Relaxed structures from a DFT study of Al(CH3)3F adsorbed on Al-terminated Al3Ti(110)

They can include metastable forms and reference structures, such as a clean host or a free molecule. Learned potentials proposed many of the starting structures, and made any amorphous part.

A slab (Al67C3FH9Ti18), relaxed in rev-vdW-DF2 with the first 48 atoms held:
98
Lattice="10.842 0 0 -2.7105 12.9145 0 0 0 27.5" pbc="T T F"
Al 1.355 2.152 6
Al 4.066 2.152 6
Al 6.776 2.152 6
Al 9.487 2.152 6
Al -1.355 6.457 6
Al 1.355 6.457 6
Al 4.066 6.457 6
Al 6.776 6.457 6
Al -1.355 10.762 6
Al 1.355 10.762 6
Al 4.066 10.762 6
Al 6.776 10.762 6
Al 0 0 7.355
Ti 2.711 0 7.355
Al 5.421 0 7.355
Ti 8.132 0 7.355
Ti 0 4.305 7.355
Al 2.71 4.305 7.355
Ti 5.421 4.305 7.355
Al 8.132 4.305 7.355
Al 0 8.61 7.355
Ti 2.711 8.61 7.355
Al 5.421 8.61 7.355
Ti 8.131 8.61 7.355
Al 1.355 2.152 8.71
Al 4.066 2.152 8.71
Al 6.776 2.152 8.71
Al 9.487 2.152 8.71
Al -1.355 6.457 8.71
Al 1.355 6.457 8.71
Al 4.066 6.457 8.71
Al 6.776 6.457 8.71
Al -1.355 10.762 8.71
Al 1.355 10.762 8.71
Al 4.066 10.762 8.71
Al 6.776 10.762 8.71
Ti 0 0 10.066
Al 2.711 0 10.066
Ti 5.421 0 10.066
Al 8.132 0 10.066
Al 0 4.305 10.066
Ti 2.71 4.305 10.066
Al 5.421 4.305 10.066
Ti 8.132 4.305 10.066
Ti 0 8.61 10.066
Al 2.711 8.61 10.066
Ti 5.421 8.61 10.066
Al 8.131 8.61 10.066
Al 1.357 2.15 11.412
Al 4.066 2.151 11.411
Al 6.779 2.154 11.409
Al 9.487 2.152 11.408
Al -1.356 6.46 11.412
Al 1.354 6.459 11.411
Al 4.061 6.453 11.408
Al 6.777 6.456 11.409
Al -1.36 10.764 11.422
Al 1.359 10.763 11.389
Al 4.068 10.761 11.387
Al 6.773 10.762 11.376
Ti 8.132 0 12.767
Ti 0 4.306 12.789
Ti 5.421 4.302 12.786
Ti 2.715 8.614 12.764
Ti 8.121 8.618 12.767
Ti 0.006 12.902 12.762
Al 5.416 8.586 12.948
Al 2.71 4.3 12.976
Al 8.132 4.308 12.97
Al -0.005 8.665 13.006
Al -2.703 12.889 12.975
Al 2.713 12.912 12.962
Al 6.745 10.742 14.005
Al 4.081 10.752 14.023
Al 1.363 2.131 14.07
Al 4.061 2.139 14.065
Al 6.777 2.151 14.066
Al 9.489 2.15 14.064
Al -1.36 6.475 14.066
Al 1.356 6.467 14.062
Al 4.06 6.461 14.064
Al 6.778 6.464 14.066
Al 1.399 10.782 14.103
Al -1.381 10.774 14.218
F -1.48 10.797 16.025
H 1.311 11.837 16.03
H 1.153 9.987 16.163
C 1.264 10.953 16.704
H 1.952 0.786 17.079
H 2.215 10.903 17.253
Al -0.531 11.185 17.621
C 1.696 0.156 17.95
H 0.616 0.282 18.136
H -0.825 8.735 18.408
H 2.219 0.587 18.819
C -1.053 9.727 18.833
H 8.71 9.743 19.057
H -0.528 9.786 19.802

A slab (Al67C3FH9Ti18), relaxed in rev-vdW-DF2 with the first 48 atoms held:
98
Lattice="10.842 0 0 -2.7105 12.9145 0 0 0 27.5" pbc="T T F"
Al 1.355 2.152 6
Al 4.066 2.152 6
Al 6.776 2.152 6
Al 9.487 2.152 6
Al -1.355 6.457 6
Al 1.355 6.457 6
Al 4.066 6.457 6
Al 6.776 6.457 6
Al -1.355 10.762 6
Al 1.355 10.762 6
Al 4.066 10.762 6
Al 6.776 10.762 6
Al 0 0 7.355
Ti 2.711 0 7.355
Al 5.421 0 7.355
Ti 8.132 0 7.355
Ti 0 4.305 7.355
Al 2.71 4.305 7.355
Ti 5.421 4.305 7.355
Al 8.132 4.305 7.355
Al 0 8.61 7.355
Ti 2.711 8.61 7.355
Al 5.421 8.61 7.355
Ti 8.131 8.61 7.355
Al 1.355 2.152 8.71
Al 4.066 2.152 8.71
Al 6.776 2.152 8.71
Al 9.487 2.152 8.71
Al -1.355 6.457 8.71
Al 1.355 6.457 8.71
Al 4.066 6.457 8.71
Al 6.776 6.457 8.71
Al -1.355 10.762 8.71
Al 1.355 10.762 8.71
Al 4.066 10.762 8.71
Al 6.776 10.762 8.71
Ti 0 0 10.066
Al 2.711 0 10.066
Ti 5.421 0 10.066
Al 8.132 0 10.066
Al 0 4.305 10.066
Ti 2.71 4.305 10.066
Al 5.421 4.305 10.066
Ti 8.132 4.305 10.066
Ti 0 8.61 10.066
Al 2.711 8.61 10.066
Ti 5.421 8.61 10.066
Al 8.131 8.61 10.066
Al 6.767 2.15 11.407
Al 1.35 2.154 11.428
Al 4.064 2.155 11.384
Al 9.479 2.154 11.391
Al 4.063 6.458 11.371
Al 6.768 6.462 11.404
Al 9.476 6.458 11.373
Al -1.351 10.766 11.413
Al 1.358 10.761 11.415
Al 4.069 10.76 11.411
Al 6.783 10.769 11.409
Al 1.352 6.445 11.464
Ti -0.037 4.293 12.737
Ti 2.713 0.024 12.789
Ti 8.132 0.003 12.78
Ti 5.411 4.311 12.769
Ti 2.718 8.594 12.792
Ti 8.131 8.62 12.773
Al 2.681 4.314 12.927
Al 8.107 4.304 12.944
Al 5.428 8.636 12.95
Al 0.007 0.04 13.009
Al 0.011 8.58 13.031
Al 2.714 12.904 12.957
Al 4.083 2.14 14.015
Al 9.462 2.18 14.026
Al 4.092 6.491 13.993
Al 9.456 6.454 13.993
Al 6.77 2.158 14.061
Al 6.775 6.463 14.054
Al -1.349 10.78 14.063
Al 1.355 10.764 14.069
Al 4.061 10.761 14.068
Al 6.779 10.77 14.063
Al 1.346 2.209 14.216
Al 1.351 6.406 14.299
H 2.368 4.993 16.046
F 1.411 2.487 16.1
H 0.489 5.017 16.155
C 1.442 5.561 16.228
H 1.504 6.263 17.068
Al 1.488 3.628 17.503
H 4.067 3.578 17.493
H 9.766 3.592 17.748
C 3.283 3.514 18.267
C -0.222 3.541 18.444
H 3.432 2.561 18.799
H -0.321 2.601 19.01
H 3.474 4.321 18.992
H -0.338 4.365 19.166

A slab (Al67C3FH9Ti18), relaxed in rev-vdW-DF2 with the first 48 atoms held:
98
Lattice="10.842 0 0 -2.7105 12.9145 0 0 0 27.5" pbc="T T F"
Al 1.355 2.152 6
Al 4.066 2.152 6
Al 6.776 2.152 6
Al 9.487 2.152 6
Al -1.355 6.457 6
Al 1.355 6.457 6
Al 4.066 6.457 6
Al 6.776 6.457 6
Al -1.355 10.762 6
Al 1.355 10.762 6
Al 4.066 10.762 6
Al 6.776 10.762 6
Al 0 0 7.355
Ti 2.711 0 7.355
Al 5.421 0 7.355
Ti 8.132 0 7.355
Ti 0 4.305 7.355
Al 2.71 4.305 7.355
Ti 5.421 4.305 7.355
Al 8.132 4.305 7.355
Al 0 8.61 7.355
Ti 2.711 8.61 7.355
Al 5.421 8.61 7.355
Ti 8.131 8.61 7.355
Al 1.355 2.152 8.71
Al 4.066 2.152 8.71
Al 6.776 2.152 8.71
Al 9.487 2.152 8.71
Al -1.355 6.457 8.71
Al 1.355 6.457 8.71
Al 4.066 6.457 8.71
Al 6.776 6.457 8.71
Al -1.355 10.762 8.71
Al 1.355 10.762 8.71
Al 4.066 10.762 8.71
Al 6.776 10.762 8.71
Ti 0 0 10.066
Al 2.711 0 10.066
Ti 5.421 0 10.066
Al 8.132 0 10.066
Al 0 4.305 10.066
Ti 2.71 4.305 10.066
Al 5.421 4.305 10.066
Ti 8.132 4.305 10.066
Ti 0 8.61 10.066
Al 2.711 8.61 10.066
Ti 5.421 8.61 10.066
Al 8.131 8.61 10.066
Al 1.358 2.153 11.409
Al 4.066 2.153 11.407
Al 6.78 2.151 11.407
Al 9.488 2.15 11.413
Al 1.358 6.456 11.411
Al 4.066 6.461 11.401
Al 6.775 6.461 11.406
Al 9.484 6.452 11.408
Al -1.35 10.759 11.383
Al 1.356 10.758 11.373
Al 4.062 10.769 11.432
Al 6.782 10.762 11.409
Ti 0.004 4.3 12.787
Ti 5.424 4.308 12.787
Ti 2.708 8.624 12.781
Ti 8.142 8.613 12.761
Ti 0.005 12.911 12.768
Ti 5.431 12.905 12.761
Al 0.003 8.58 12.94
Al 2.72 12.891 12.924
Al 2.714 4.303 12.968
Al 8.136 4.301 12.973
Al 5.42 8.683 13.022
Al 8.134 12.896 12.982
Al 4.071 6.465 14.049
Al -1.327 10.743 14.012
Al 1.337 10.73 13.992
Al 1.361 2.147 14.063
Al 4.074 2.146 14.062
Al 6.787 2.131 14.057
Al 9.485 2.135 14.066
Al -1.354 6.461 14.064
Al 1.365 6.463 14.066
Al 6.786 6.474 14.051
Al 6.817 10.762 14.168
Al 4.046 10.85 14.281
H 3.074 12.061 15.768
F 6.729 10.603 16.012
H 4.09 8.142 16.288
C 3.839 11.598 16.422
H 4.409 12.478 16.772
H 5.707 7.733 16.913
C 4.826 8.377 17.075
Al 5.323 10.279 17.133
H 3.206 11.226 17.254
H 4.381 8.072 18.037
H 6.241 12.134 18.691
C 5.864 11.107 18.825
H 6.668 10.529 19.308
H 5.033 11.159 19.548

A slab (Al67C3FH9Ti18), relaxed in rev-vdW-DF2 with the first 48 atoms held:
98
Lattice="10.842 0 0 -2.7105 12.9145 0 0 0 27.5" pbc="T T F"
Al 1.355 2.152 6
Al 4.066 2.152 6
Al 6.776 2.152 6
Al 9.487 2.152 6
Al -1.355 6.457 6
Al 1.355 6.457 6
Al 4.066 6.457 6
Al 6.776 6.457 6
Al -1.355 10.762 6
Al 1.355 10.762 6
Al 4.066 10.762 6
Al 6.776 10.762 6
Al 0 0 7.355
Ti 2.711 0 7.355
Al 5.421 0 7.355
Ti 8.132 0 7.355
Ti 0 4.305 7.355
Al 2.71 4.305 7.355
Ti 5.421 4.305 7.355
Al 8.132 4.305 7.355
Al 0 8.61 7.355
Ti 2.711 8.61 7.355
Al 5.421 8.61 7.355
Ti 8.131 8.61 7.355
Al 1.355 2.152 8.71
Al 4.066 2.152 8.71
Al 6.776 2.152 8.71
Al 9.487 2.152 8.71
Al -1.355 6.457 8.71
Al 1.355 6.457 8.71
Al 4.066 6.457 8.71
Al 6.776 6.457 8.71
Al -1.355 10.762 8.71
Al 1.355 10.762 8.71
Al 4.066 10.762 8.71
Al 6.776 10.762 8.71
Ti 0 0 10.066
Al 2.711 0 10.066
Ti 5.421 0 10.066
Al 8.132 0 10.066
Al 0 4.305 10.066
Ti 2.71 4.305 10.066
Al 5.421 4.305 10.066
Ti 8.132 4.305 10.066
Ti 0 8.61 10.066
Al 2.711 8.61 10.066
Ti 5.421 8.61 10.066
Al 8.131 8.61 10.066
Al 1.358 2.156 11.384
Al 4.071 2.153 11.429
Al 6.784 2.152 11.389
Al 9.495 2.151 11.406
Al -1.346 6.463 11.405
Al 1.358 6.459 11.373
Al 6.787 6.457 11.373
Al -1.36 10.768 11.41
Al 1.353 10.766 11.414
Al 4.061 10.762 11.415
Al 6.77 10.76 11.409
Al 4.069 6.444 11.464
Ti 5.458 4.293 12.736
Ti 2.708 0.026 12.791
Ti 8.133 0.002 12.778
Ti 0.01 4.311 12.769
Ti 2.703 8.598 12.791
Ti 8.132 8.617 12.774
Al 2.741 4.313 12.929
Al 8.156 4.305 12.944
Al 5.415 0.037 13.009
Al -0.007 8.637 12.952
Al 5.409 8.578 13.029
Al 8.127 12.906 12.955
Al 1.338 2.142 14.015
Al 6.8 2.178 14.024
Al 1.33 6.493 13.996
Al 6.809 6.454 13.991
Al 9.492 2.158 14.06
Al -1.352 6.463 14.054
Al -1.352 10.775 14.069
Al 1.356 10.773 14.068
Al 4.061 10.759 14.065
Al 6.774 10.767 14.061
Al 4.076 2.208 14.218
Al 4.067 6.408 14.297
F 4.003 2.483 16.101
H 3.068 4.999 16.087
H 4.95 5.005 16.105
C 4.006 5.558 16.225
H 3.992 6.26 17.067
Al 4.062 3.627 17.503
H 6.638 3.568 17.514
H 1.494 3.601 17.73
C 5.851 3.525 18.285
C 2.344 3.531 18.428
H 5.994 2.585 18.841
H 2.238 2.581 18.975
H 6.041 4.349 18.991
H 2.229 4.342 19.166

A slab (Al67C3FH9Ti18), relaxed in rev-vdW-DF2 with the first 48 atoms held:
98
Lattice="10.842 0 0 -2.7105 12.9145 0 0 0 27.5" pbc="T T F"
Al 1.355 2.152 6
Al 4.066 2.152 6
Al 6.776 2.152 6
Al 9.487 2.152 6
Al -1.355 6.457 6
Al 1.355 6.457 6
Al 4.066 6.457 6
Al 6.776 6.457 6
Al -1.355 10.762 6
Al 1.355 10.762 6
Al 4.066 10.762 6
Al 6.776 10.762 6
Al 0 0 7.355
Ti 2.711 0 7.355
Al 5.421 0 7.355
Ti 8.132 0 7.355
Ti 0 4.305 7.355
Al 2.71 4.305 7.355
Ti 5.421 4.305 7.355
Al 8.132 4.305 7.355
Al 0 8.61 7.355
Ti 2.711 8.61 7.355
Al 5.421 8.61 7.355
Ti 8.131 8.61 7.355
Al 1.355 2.152 8.71
Al 4.066 2.152 8.71
Al 6.776 2.152 8.71
Al 9.487 2.152 8.71
Al -1.355 6.457 8.71
Al 1.355 6.457 8.71
Al 4.066 6.457 8.71
Al 6.776 6.457 8.71
Al -1.355 10.762 8.71
Al 1.355 10.762 8.71
Al 4.066 10.762 8.71
Al 6.776 10.762 8.71
Ti 0 0 10.066
Al 2.711 0 10.066
Ti 5.421 0 10.066
Al 8.132 0 10.066
Al 0 4.305 10.066
Ti 2.71 4.305 10.066
Al 5.421 4.305 10.066
Ti 8.132 4.305 10.066
Ti 0 8.61 10.066
Al 2.711 8.61 10.066
Ti 5.421 8.61 10.066
Al 8.131 8.61 10.066
Al 4.064 2.149 11.412
Al 6.775 2.149 11.409
Al 1.357 2.155 11.409
Al 9.483 2.155 11.409
Al -1.355 6.457 11.408
Al 1.358 6.46 11.413
Al 4.066 6.458 11.412
Al 6.779 6.454 11.409
Al -1.358 10.762 11.376
Al 1.351 10.76 11.421
Al 4.069 10.762 11.391
Al 6.78 10.763 11.386
Ti 0 4.31 12.788
Ti 5.422 4.296 12.787
Ti 2.717 8.622 12.767
Ti 8.133 8.607 12.766
Ti -0.01 12.904 12.765
Ti 5.427 12.911 12.76
Al -0.004 0.022 12.948
Al 2.711 4.305 12.977
Al 8.132 4.3 12.969
Al 0.007 8.632 12.972
Al 5.425 8.609 12.971
Al 2.706 12.853 13.001
Al -1.387 10.78 14.003
Al 6.793 10.769 14.02
Al 1.359 2.145 14.066
Al 4.061 2.13 14.068
Al 6.777 2.135 14.06
Al 9.484 2.146 14.066
Al -1.354 6.46 14.062
Al 1.366 6.478 14.069
Al 4.063 6.465 14.066
Al 6.777 6.453 14.066
Al 4.112 10.739 14.11
Al 1.328 10.742 14.213
F 1.223 10.71 16.02
H 3.922 11.728 16.017
H 3.885 9.868 16.161
C 3.957 10.842 16.691
H 4.611 0.623 17.242
H 4.923 10.878 17.213
Al 2.169 10.996 17.639
C 1.692 12.857 18.088
H 1.858 8.499 18.237
H 3.333 0.054 18.334
C 1.657 9.456 18.749
H 4.969 0.329 18.952
H 0.585 9.469 19.004
H 2.208 9.428 19.704
